Relaxed structures from a DFT study of the (334)[1-10] symmetric tilt grain boundary in C11b MoSi2

They can include metastable forms and reference structures, such as a clean host or a free molecule. Learned potentials proposed many of the starting structures, and made any amorphous part.

One form of the boundary (34 Mo and 68 Si atoms), relaxed in r2SCAN:
102
Lattice="4.528 0 0 2.264 12.571 0 0 0 24.4245" pbc="T T T"
Si 5.088 3.338 0.276
Si 2.849 9.029 0.397
Mo 2.812 2.138 0.722
Si 5.111 7.808 0.887
Si 0.545 0.924 1.231
Mo 2.873 6.613 1.289
Si 5.108 12.22 1.591
Si 5.044 5.434 1.826
Mo 2.815 10.964 2.131
Si 2.917 4.186 2.304
Si 5.118 9.769 2.671
Si 2.779 8.526 2.838
Mo 5.046 2.955 2.942
Si 2.667 1.592 3.18
Mo 1.691 5.519 3.939
Si 3.943 6.608 3.917
Si 0.547 0.323 4.039
Mo 5.087 11.804 4.016
Si 1.535 7.878 4.775
Mo 3.914 9.24 5.014
Si 3.911 2.24 5.118
Si 1.722 3.484 5.284
Si 6.313 10.472 5.652
Mo 3.947 4.679 5.825
Si 3.912 11.72 6.13
Si 1.712 5.935 6.364
Mo 4.005 0.327 6.666
Si 3.941 7.21 6.725
Si 1.715 1.522 7.069
Mo 1.68 8.423 7.234
Si 3.981 2.743 7.559
Si 3.956 9.624 7.679
Mo 1.713 3.947 7.971
Si 6.217 10.849 8.224
Si 3.977 5.154 8.384
Mo 3.96 12.049 8.695
Si 1.698 6.4 8.903
Si 3.959 0.694 9.179
Mo 3.959 7.609 9.345
Si 1.7 1.932 9.638
Si 1.697 8.806 9.851
Mo 3.962 3.143 10.084
Si 3.963 10.051 10.317
Si 1.696 4.354 10.529
Mo 6.229 11.247 10.822
Si 3.965 5.591 10.989
Si 3.962 12.457 11.264
Mo 1.7 6.807 11.473
Si 3.947 1.132 11.783
Si 3.971 8.008 11.943
Mo 1.683 2.338 12.197
Si 1.704 9.233 12.489
Si 3.943 3.542 12.609
Mo 3.98 10.433 12.934
Si 1.681 4.763 13.099
Si 6.247 11.647 13.443
Mo 3.919 5.958 13.502
Si 1.684 0.351 13.803
Si 1.748 7.137 14.038
Mo 3.977 1.607 14.343
Si 3.875 8.385 14.516
Si 1.674 2.802 14.884
Si 4.013 4.045 15.05
Mo 1.746 9.616 15.154
Si 4.125 10.979 15.392
Si 2.849 5.963 16.129
Mo 1.705 0.767 16.229
Mo 5.101 7.052 16.151
Si 6.245 12.248 16.251
Si 5.257 4.693 16.987
Mo 2.878 3.331 17.226
Si 2.881 10.331 17.33
Si 5.07 9.087 17.496
Si 0.479 2.099 17.864
Mo 2.845 7.892 18.037
Si 2.88 0.851 18.342
Si 5.08 6.636 18.577
Si 2.851 5.361 18.937
Mo 2.787 12.244 18.878
Si 5.077 11.049 19.281
Mo 5.112 4.148 19.446
Si 2.811 9.828 19.771
Si 2.836 2.947 19.891
Mo 5.079 8.624 20.183
Si 0.575 1.722 20.437
Si 2.815 7.417 20.597
Mo 2.832 0.522 20.907
Si 5.094 6.171 21.116
Si 2.833 11.877 21.391
Mo 2.833 4.962 21.558
Si 5.092 10.639 21.851
Si 5.095 3.765 22.063
Mo 2.83 9.428 22.296
Si 2.829 2.52 22.529
Si 5.096 8.217 22.742
Mo 0.563 1.324 23.035
Si 2.827 6.98 23.201
Si 2.83 0.114 23.477
Mo 5.092 5.764 23.685
Si 2.845 11.439 23.996
Si 2.821 4.563 24.156
Mo 5.109 10.233 24.409

One form of the boundary (34 Mo and 68 Si atoms), relaxed in r2SCAN:
102
Lattice="4.528 0 0 2.264 12.571 0 0 0 24.7241" pbc="T T T"
Mo 5.1 11.597 0.003
Si 5.097 4.681 0.246
Si 2.838 10.388 0.471
Mo 2.833 3.473 0.669
Si 5.097 9.134 0.915
Si 0.573 2.281 1.147
Mo 2.833 7.944 1.394
Si 2.839 1.06 1.669
Si 5.092 6.711 1.863
Mo 2.837 12.406 2.131
Si 2.83 5.487 2.337
Si 5.107 11.194 2.544
Mo 5.087 4.284 2.75
Si 2.825 9.95 3.075
Si 2.842 3.119 3.344
Mo 5.107 8.742 3.459
Si 0.562 1.867 3.713
Si 2.822 7.51 3.979
Mo 2.811 0.646 4.236
Si 5.134 6.2 4.49
Si 2.853 12.092 4.729
Mo 2.841 5.113 4.881
Si 4.932 10.742 5.005
Mo 2.836 9.479 5.698
Si 2.561 2.586 5.827
Si 5.11 8.37 5.835
Si 1.265 4.476 6.656
Mo 6.208 11.638 6.835
Si 3.951 5.943 6.931
Si 1.709 0.209 6.967
Mo 1.687 6.979 7.433
Si 3.974 1.394 7.727
Si 3.897 8.312 7.899
Mo 1.698 2.586 8.205
Si 6.189 9.537 8.272
Si 3.967 3.783 8.636
Mo 3.95 10.705 8.831
Si 1.723 5.024 9.102
Si 6.207 11.931 9.321
Mo 3.975 6.247 9.502
Si 1.681 0.566 9.77
Si 1.696 7.469 9.974
Mo 3.95 1.807 10.27
Si 3.963 8.712 10.466
Si 1.69 2.991 10.743
Mo 6.22 9.903 10.931
Si 3.961 4.249 11.195
Si 3.95 11.104 11.381
Mo 1.694 5.45 11.648
Si 6.221 12.344 11.905
Si 3.957 6.652 12.104
Mo 1.692 0.974 12.365
Si 1.695 7.89 12.608
Si 3.954 2.183 12.833
Mo 3.959 9.098 13.031
Si 1.695 3.437 13.277
Si 6.219 10.29 13.509
Mo 3.959 4.627 13.756
Si 3.953 11.511 14.031
Si 1.7 5.86 14.225
Mo 3.955 0.165 14.493
Si 3.962 7.084 14.699
Si 1.685 1.377 14.906
Mo 1.705 8.287 15.112
Si 3.967 2.621 15.437
Si 3.95 9.452 15.706
Mo 1.685 3.829 15.822
Si 6.23 10.704 16.075
Si 3.97 5.061 16.341
Mo 3.981 11.925 16.598
Si 1.658 6.371 16.852
Si 3.939 0.479 17.091
Mo 3.951 7.458 17.243
Si 1.86 1.829 17.367
Mo 3.956 3.092 18.06
Si 1.682 4.201 18.198
Si 4.231 9.985 18.189
Si 5.527 8.095 19.018
Mo 0.584 0.933 19.197
Si 2.841 6.628 19.293
Si 5.083 12.362 19.329
Mo 5.105 5.592 19.795
Si 2.818 11.177 20.089
Si 2.895 4.259 20.261
Si 0.603 3.034 20.634
Mo 5.094 9.985 20.567
Si 2.825 8.788 20.998
Mo 2.842 1.866 21.193
Si 5.069 7.547 21.464
Si 0.585 0.64 21.683
Mo 2.817 6.324 21.864
Si 5.111 12.005 22.132
Si 5.096 5.102 22.336
Mo 2.842 10.764 22.632
Si 2.829 3.859 22.829
Si 5.102 9.58 23.105
Mo 0.572 2.668 23.293
Si 2.831 8.322 23.557
Si 2.842 1.467 23.743
Mo 5.098 7.121 24.01
Si 0.571 0.227 24.267
Si 2.835 5.919 24.466

One form of the boundary (34 Mo and 68 Si atoms), relaxed in r2SCAN:
102
Lattice="4.528 0 0 2.264 12.571 0 0 0 24.5213" pbc="T T T"
Si 6.166 10.891 0.053
Si 1.64 4.018 0.246
Mo 3.902 9.689 0.478
Si 3.903 2.767 0.687
Si 1.636 8.491 0.957
Mo 1.638 1.565 1.194
Si 3.903 7.257 1.419
Si 3.901 0.349 1.659
Mo 1.638 6.034 1.881
Si 3.903 11.699 2.18
Si 3.913 4.818 2.298
Mo 6.162 10.488 2.631
Si 1.637 3.592 2.836
Si 3.879 9.29 3.071
Mo 3.916 2.384 3.233
Si 1.627 8.072 3.559
Si 1.638 1.149 3.812
Mo 3.871 6.842 3.942
Si 1.675 5.727 4.442
Si 6.231 12.461 4.364
Mo 3.928 11.268 4.71
Si 3.775 4.418 4.771
Mo 1.679 3.191 5.445
Si 4.058 8.775 5.526
Si 3.955 2.094 5.601
Si 6.189 10.078 5.608
Mo 5.073 5.374 6.563
Si 2.843 6.554 6.615
Si 5.156 12.177 6.714
Mo 0.615 0.79 7.177
Si 5.204 7.725 7.449
Si 2.8 2.06 7.652
Mo 2.899 8.948 7.852
Si 5.098 3.279 7.995
Si 5.168 10.164 8.282
Mo 2.868 4.491 8.52
Si 2.915 11.382 8.717
Si 5.133 5.707 9.032
Mo 2.903 0.045 9.239
Si 2.88 6.953 9.411
Si 0.622 1.244 9.685
Mo 5.151 8.169 9.955
Si 2.889 2.496 10.175
Si 2.894 9.366 10.39
Mo 5.147 3.689 10.64
Si 5.157 10.607 10.867
Si 2.881 4.899 11.061
Mo 2.892 11.809 11.346
Si 5.152 6.136 11.577
Si 2.891 0.443 11.813
Mo 2.89 7.343 12.026
Si 0.626 1.68 12.314
Si 5.152 8.553 12.506
Mo 2.89 2.882 12.739
Si 2.889 9.805 12.947
Si 5.156 4.08 13.217
Mo 5.154 11.006 13.454
Si 2.889 5.314 13.68
Si 2.891 12.222 13.92
Mo 5.154 6.537 14.142
Si 2.889 0.872 14.441
Si 2.879 7.753 14.559
Mo 0.63 2.083 14.892
Si 5.155 8.979 15.097
Si 2.913 3.281 15.331
Mo 2.876 10.187 15.493
Si 5.165 4.499 15.819
Si 5.154 11.422 16.073
Mo 2.921 5.729 16.202
Si 0.561 0.11 16.624
Si 5.117 6.844 16.702
Mo 2.864 1.303 16.971
Si 3.017 8.153 17.032
Mo 5.113 9.38 17.705
Si 2.734 3.796 17.787
Si 0.603 2.493 17.869
Si 2.837 10.477 17.861
Mo 1.719 7.197 18.823
Si 3.949 6.017 18.876
Si 1.636 0.394 18.974
Mo 6.177 11.781 19.438
Si 1.588 4.847 19.709
Si 3.992 10.511 19.913
Mo 3.893 3.624 20.113
Si 1.694 9.292 20.256
Si 1.624 2.407 20.542
Mo 3.924 8.08 20.781
Si 3.877 1.189 20.978
Si 1.659 6.864 21.293
Mo 3.889 12.526 21.499
Si 3.912 5.618 21.671
Si 6.17 11.327 21.946
Mo 1.641 4.402 22.215
Si 3.903 10.075 22.436
Si 3.898 3.205 22.65
Mo 1.645 8.882 22.9
Si 1.635 1.964 23.127
Si 3.911 7.672 23.321
Mo 3.9 0.762 23.607
Si 1.64 6.435 23.837
Si 3.901 12.128 24.074
Mo 3.902 5.228 24.287

One form of the boundary (70 Mo and 140 Si atoms), relaxed in r2SCAN:
210
Lattice="9.056 0 0 -2.264 12.571 0 0 0 25.179" pbc="T T T"
Si 6.139 4.1 0.232
Si 1.616 4.113 0.261
Mo -0.658 9.773 0.419
Mo 3.862 9.771 0.426
Si 3.873 2.859 0.705
Si 8.404 2.859 0.693
Si 1.608 8.568 0.915
Si 6.134 8.568 0.853
Mo 1.608 1.661 1.175
Mo 6.13 1.656 1.17
Si -0.634 7.331 1.406
Si 3.88 7.33 1.421
Si 3.865 0.45 1.625
Si 8.387 0.457 1.61
Mo 1.63 6.11 1.893
Mo 6.148 6.099 1.871
Si -0.683 11.792 2.064
Si 3.852 11.795 2.066
Si -0.628 4.906 2.34
Si 3.889 4.91 2.351
Mo 6.11 10.594 2.494
Mo 1.582 10.581 2.559
Si 6.152 3.649 2.842
Si 1.622 3.681 2.891
Si -0.686 9.372 3.019
Si 3.832 9.378 3.048
Mo 3.891 2.461 3.281
Mo 8.42 2.468 3.272
Si 6.155 8.147 3.353
Si 1.625 8.107 3.579
Si 1.609 1.255 3.767
Si 6.135 1.257 3.81
Mo -0.643 6.913 3.925
Mo 3.865 6.928 3.997
Si 3.868 0.013 4.222
Si 8.379 0.006 4.165
Si 6.217 5.675 4.436
Si 1.683 5.814 4.545
Mo -0.686 11.438 4.619
Mo 3.85 11.418 4.616
Si -0.712 4.478 4.866
Si 3.793 4.469 4.88
Si 5.942 10.092 4.947
Si 1.371 10.11 5.011
Mo 1.689 3.186 5.539
Mo 6.232 3.2 5.503
Si 8.506 2.034 5.697
Si 4.007 2.077 5.716
Si -0.597 8.849 5.724
Mo 6.214 7.762 5.753
Si 3.917 8.787 5.813
Mo 0.627 5.312 6.745
Mo 5.084 5.409 6.733
Si -1.838 10.787 6.782
Si 2.712 10.759 6.771
Si 0.65 12.101 6.791
Si 5.194 12.1 6.766
Si 2.849 6.46 7.078
Si 7.539 6.397 7.206
Mo 0.626 0.708 7.368
Mo 5.154 0.687 7.356
Si 0.723 7.709 7.693
Si 2.842 1.994 7.813
Si 7.361 1.992 7.814
Si 5.062 7.692 7.837
Si 0.614 3.235 8.211
Si 5.132 3.267 8.176
Mo -1.532 8.865 8.24
Mo 2.933 8.873 8.286
Si 0.681 10.082 8.59
Si 5.221 10.093 8.615
Mo 2.897 4.403 8.809
Mo 7.425 4.415 8.782
Si -1.564 11.315 9.137
Si 2.954 11.316 9.143
Si 0.658 5.638 9.271
Si 5.146 5.623 9.271
Mo 0.676 12.541 9.48
Mo 5.2 12.538 9.481
Si 2.898 6.825 9.789
Si 7.44 6.844 9.784
Si 0.665 1.182 9.914
Si 5.19 1.189 9.903
Mo 0.656 8.079 10.282
Mo 5.185 8.08 10.301
Si 2.921 2.415 10.42
Si 7.446 2.406 10.429
Si -1.602 9.274 10.736
Si 2.925 9.274 10.762
Mo 0.643 3.604 10.893
Mo 5.181 3.606 10.901
Si 0.665 10.53 11.177
Si 5.19 10.528 11.186
Si 7.436 4.809 11.345
Si 2.912 4.804 11.358
Mo -1.603 11.734 11.65
Mo 2.924 11.736 11.658
Si 0.649 6.058 11.871
Si 5.178 6.05 11.892
Si 2.929 0.362 12.066
Si 7.45 0.356 12.071
Mo 2.913 7.252 12.37
Mo 7.443 7.252 12.367
Si 0.663 1.598 12.527
Si 5.192 1.606 12.54
Si 0.653 8.471 12.821
Si 5.176 8.458 12.851
Mo 2.93 2.8 13.016
Mo 7.45 2.798 13.009
Si -1.612 9.712 13.283
Si 2.919 9.713 13.295
Si 0.658 4.004 13.442
Si 5.184 4.003 13.505
Mo 0.662 10.915 13.76
Mo 5.184 10.91 13.764
Si 2.912 5.241 14.011
Si 7.426 5.24 13.995
Si -1.595 12.114 14.199
Si 2.927 12.121 14.215
Mo 0.644 6.472 14.461
Mo 5.162 6.461 14.483
Si 2.94 0.776 14.656
Si 7.475 0.779 14.653
Si 2.903 7.661 14.941
Si 7.42 7.665 14.93
Mo 0.682 1.977 15.084
Mo 5.21 1.99 15.149
Si 0.64 8.922 15.431
Si 5.17 8.89 15.48
Si 2.96 3.193 15.638
Si 7.478 3.199 15.608
Si 0.637 4.424 15.943
Mo -1.628 10.103 15.861
Mo 2.901 10.11 15.87
Si 5.167 4.464 16.169
Si 0.657 11.314 16.399
Si 5.183 11.316 16.357
Mo 7.435 5.658 16.515
Mo 2.927 5.643 16.586
Si -1.587 12.565 16.754
Si 2.924 12.558 16.811
Si 0.575 6.896 17.026
Si 5.109 6.757 17.134
Mo 7.478 1.133 17.208
Mo 2.942 1.153 17.205
Si 0.85 2.479 17.537
Si 2.999 8.102 17.469
Si 7.504 8.093 17.455
Si 5.421 2.461 17.601
Mo 0.56 9.371 18.092
Mo 5.103 9.385 18.129
Si 7.389 3.722 18.313
Mo 0.578 4.809 18.343
Si -1.714 10.537 18.286
Si 2.785 10.494 18.305
Si 2.875 3.784 18.403
Mo 1.708 7.162 19.322
Mo 6.165 7.259 19.334
Si 1.598 0.471 19.356
Si 6.142 0.47 19.38
Si 4.08 1.812 19.361
Si 8.63 1.784 19.371
Si 3.943 6.111 19.667
Si -0.747 6.174 19.796
Mo 1.638 11.884 19.946
Mo 6.166 11.863 19.958
Si 6.069 4.862 20.282
Si 1.73 4.879 20.426
Si -0.569 10.579 20.404
Si 3.95 10.577 20.402
Mo 8.324 3.706 20.829
Si 1.66 9.304 20.765
Si 6.178 9.336 20.801
Mo 3.859 3.698 20.875
Si 1.571 2.478 21.204
Si 6.111 2.489 21.179
Mo -0.633 8.157 21.372
Mo 3.895 8.168 21.399
Si 3.838 1.255 21.732
Si 8.356 1.256 21.727
Si 1.646 6.948 21.861
Si 6.134 6.933 21.86
Mo 1.592 0.033 22.07
Mo 6.116 0.03 22.069
Si -0.648 5.727 22.373
Si 3.894 5.746 22.379
Si 1.602 11.383 22.493
Si 6.127 11.389 22.504
Mo 1.607 4.491 22.89
Mo 6.136 4.492 22.872
Si -0.654 10.165 23.018
Si 3.871 10.156 23.01
Si 8.394 3.297 23.326
Si 3.867 3.297 23.351
Mo 1.611 8.965 23.491
Mo 6.149 8.967 23.483
Si 1.602 2.043 23.776
Si 6.127 2.041 23.766
Si -0.644 7.762 23.935
Si 3.88 7.767 23.948
Mo 3.868 0.835 24.247
Mo 8.395 0.837 24.24
Si 1.614 6.521 24.481
Si 6.143 6.513 24.46
Si -0.658 12.215 24.66
Si 3.863 12.209 24.655
Mo -0.651 5.319 24.956
Mo 3.879 5.319 24.959
Si 1.6 10.965 25.13
Si 6.129 10.973 25.116

The cleaved cell (34 Mo and 68 Si atoms, net moment 0.8 μB), relaxed in r2SCAN:
102
Lattice="4.528 0 0 2.264 12.571 0 0 0 37.7241" pbc="T T F"
Si 3.962 6.273 6.839
Mo 6.226 11.582 6.836
Si 1.698 0.093 7.244
Mo 1.698 7.052 7.488
Si 3.962 1.35 7.731
Si 3.962 8.333 7.956
Mo 1.698 2.541 8.211
Si 6.226 9.54 8.267
Si 3.962 3.766 8.579
Si 1.698 5.028 8.914
Mo 3.962 10.739 8.892
Si 6.226 11.913 9.299
Mo 3.963 6.271 9.528
Si 1.698 0.584 9.765
Si 1.699 7.464 9.962
Mo 3.963 1.784 10.264
Si 3.961 8.686 10.475
Si 1.699 3.003 10.669
Mo 6.226 9.897 10.94
Si 3.962 4.242 11.135
Si 3.962 11.11 11.391
Mo 1.699 5.44 11.613
Si 6.227 12.34 11.896
Si 3.964 6.654 12.078
Mo 1.699 0.984 12.36
Si 1.699 7.886 12.59
Si 3.961 2.197 12.803
Mo 3.962 9.101 13.041
Si 1.7 3.438 13.239
Si 6.224 10.293 13.501
Mo 3.964 4.633 13.732
Si 3.959 11.516 14.018
Si 1.705 5.863 14.19
Mo 3.961 0.174 14.482
Si 3.967 7.084 14.679
Si 1.692 1.39 14.887
Mo 1.71 8.289 15.105
Si 3.973 2.628 15.411
Si 3.955 9.457 15.69
Mo 1.691 3.837 15.8
Si 6.237 10.706 16.059
Si 3.973 5.068 16.311
Mo 3.989 11.932 16.588
Si 1.661 6.373 16.825
Si 3.947 0.491 17.068
Mo 3.952 7.462 17.23
Si 1.865 1.838 17.348
Mo 3.963 3.097 18.044
Si 1.688 4.209 18.174
Si 4.246 9.989 18.171
Si 5.542 8.096 18.994
Mo 0.587 0.939 19.174
Si 2.848 6.622 19.273
Si 5.087 12.36 19.292
Mo 5.111 5.595 19.777
Si 2.827 11.18 20.07
Si 2.902 4.261 20.238
Mo 5.103 9.985 20.547
Si 0.609 3.039 20.614
Si 2.835 8.79 20.989
Mo 2.848 1.867 21.159
Si 5.077 7.552 21.442
Si 0.594 0.641 21.658
Mo 2.825 6.328 21.847
Si 5.119 12.006 22.115
Si 5.103 5.107 22.314
Mo 2.85 10.765 22.61
Si 2.835 3.858 22.795
Si 5.11 9.58 23.092
Mo 0.58 2.672 23.27
Si 2.838 8.331 23.552
Si 2.85 1.465 23.717
Mo 5.106 7.125 23.998
Si 0.58 0.225 24.236
Si 2.843 5.922 24.446
Mo 5.108 11.596 24.692
Si 5.104 4.685 24.92
Si 2.843 10.392 25.192
Mo 2.841 3.479 25.366
Si 5.106 9.144 25.657
Si 0.583 2.261 25.872
Mo 2.841 7.933 26.107
Si 2.845 1.03 26.353
Si 5.106 6.731 26.583
Mo 2.846 12.392 26.806
Si 2.84 5.51 27.048
Si 5.107 11.182 27.265
Mo 5.105 4.291 27.468
Si 2.842 9.942 27.769
Si 2.857 3.084 27.909
Mo 5.105 8.761 28.196
Si 0.564 1.843 28.627
Si 2.836 7.524 28.806
Mo 2.851 0.652 28.864
Si 5.106 6.285 29.134
Si 2.839 11.978 29.364
Mo 2.838 5.053 29.507
Si 5.105 10.811 29.807
Si 5.052 3.975 30.024
Mo 2.838 9.517 30.243
Si 2.541 2.617 30.313
Si 5.104 8.727 30.888

The cleaved cell (34 Mo and 68 Si atoms, net moment 0.5 μB), relaxed in r2SCAN with forces of up to 0.10 eV/Å left:
102
Lattice="4.528 0 0 2.264 12.571 0 0 0 37.7241" pbc="T T F"
Si 1.384 4.577 6.817
Mo 6.229 11.569 6.944
Si 3.909 5.953 7.101
Si 1.701 0.112 7.358
Mo 1.694 7.023 7.622
Si 3.959 1.361 7.792
Si 3.961 8.249 8.019
Mo 1.706 2.595 8.267
Si 6.219 9.542 8.363
Si 3.947 3.802 8.506
Mo 3.959 10.734 8.975
Si 1.716 5.052 9.214
Si 6.226 11.919 9.388
Mo 3.962 6.253 9.659
Si 1.699 0.572 9.876
Si 1.698 7.479 10.077
Mo 3.967 1.78 10.344
Si 3.963 8.694 10.57
Si 1.702 2.989 10.771
Mo 6.226 9.893 11.033
Si 3.97 4.222 11.247
Si 3.963 11.105 11.49
Mo 1.701 5.44 11.744
Si 6.229 12.348 11.984
Si 3.966 6.651 12.206
Mo 1.701 0.977 12.462
Si 1.701 7.886 12.704
Si 3.964 2.182 12.904
Mo 3.964 9.099 13.142
Si 1.703 3.432 13.346
Si 6.226 10.292 13.605
Mo 3.967 4.624 13.844
Si 3.961 11.515 14.122
Si 1.708 5.856 14.315
Mo 3.964 0.166 14.586
Si 3.97 7.08 14.792
Si 1.695 1.382 14.989
Mo 1.713 8.286 15.215
Si 3.977 2.621 15.518
Si 3.958 9.452 15.798
Mo 1.694 3.828 15.911
Si 6.239 10.704 16.164
Si 3.978 5.059 16.422
Mo 3.991 11.925 16.695
Si 1.666 6.367 16.936
Si 3.951 0.485 17.172
Mo 3.956 7.455 17.34
Si 1.869 1.83 17.453
Mo 3.966 3.09 18.154
Si 1.691 4.202 18.285
Si 4.25 9.984 18.276
Si 5.545 8.089 19.104
Mo 0.59 0.936 19.282
Si 2.852 6.617 19.384
Si 5.091 12.357 19.402
Mo 5.116 5.587 19.89
Si 2.829 11.177 20.173
Si 2.905 4.254 20.35
Si 0.612 3.035 20.726
Mo 5.105 9.98 20.653
Si 2.837 8.782 21.087
Mo 2.851 1.863 21.273
Si 5.082 7.543 21.553
Si 0.596 0.638 21.767
Mo 2.83 6.32 21.957
Si 5.119 12.002 22.216
Si 5.109 5.099 22.432
Mo 2.85 10.762 22.713
Si 2.841 3.853 22.915
Si 5.111 9.571 23.194
Mo 0.584 2.669 23.386
Si 2.842 8.32 23.645
Si 2.854 1.461 23.823
Mo 5.111 7.114 24.105
Si 0.576 0.224 24.342
Si 2.85 5.91 24.556
Mo 5.105 11.591 24.795
Si 5.121 4.677 25.075
Si 2.84 10.378 25.276
Mo 2.854 3.47 25.495
Si 5.103 9.139 25.745
Si 0.59 2.27 25.979
Mo 2.843 7.924 26.194
Si 2.829 1.024 26.459
Si 5.115 6.719 26.703
Mo 2.827 12.388 26.897
Si 2.879 5.505 27.165
Si 5.084 11.185 27.377
Mo 5.122 4.287 27.625
Si 2.825 9.937 27.854
Si 2.957 3.1 28.041
Mo 5.096 8.762 28.266
Si 0.458 1.735 28.61
Si 2.837 7.535 28.822
Mo 2.777 0.63 28.949
Si 5.141 6.287 29.292
Si 2.74 11.942 29.47
Mo 2.893 5.152 29.641
Si 5.043 10.779 29.919
Si 1.779 2.99 30.061
Mo 2.799 9.472 30.322
Si 5.056 8.596 30.907
